Relaxed crystal structures

Sr2ZrO4 (Pbam), relaxed in r2SCAN:
{"group": "Pbam", "cell": {"a": 6.052, "b": 10.25, "c": 3.38}, "sites": [["Sr", "4g", 0.0668, 0.3204, 0], ["Zr", "2b", 0, 0, 0.5], ["O", "4g", 0.2145, 0.0458, 0], ["O", "4h", 0.1323, 0.8139, 0.5]]}

Mg2ZrO4 (Pbam), relaxed in r2SCAN:
{"group": "Pbam", "cell": {"a": 5.142, "b": 9.988, "c": 3.113}, "sites": [["Mg", "4g", 0.0134, 0.2861, 0], ["Zr", "2b", 0, 0, 0.5], ["O", "4g", 0.2065, 0.091, 0], ["O", "4h", 0.2319, 0.8257, 0.5]]}

Sr2TiO4 (Pbam), relaxed in r2SCAN:
{"group": "Pbam", "cell": {"a": 6.018, "b": 9.858, "c": 3.252}, "sites": [["Sr", "4g", 0.0746, 0.3208, 0], ["Ti", "2b", 0, 0, 0.5], ["O", "4g", 0.2046, 0.0489, 0], ["O", "4h", 0.122, 0.8216, 0.5]]}
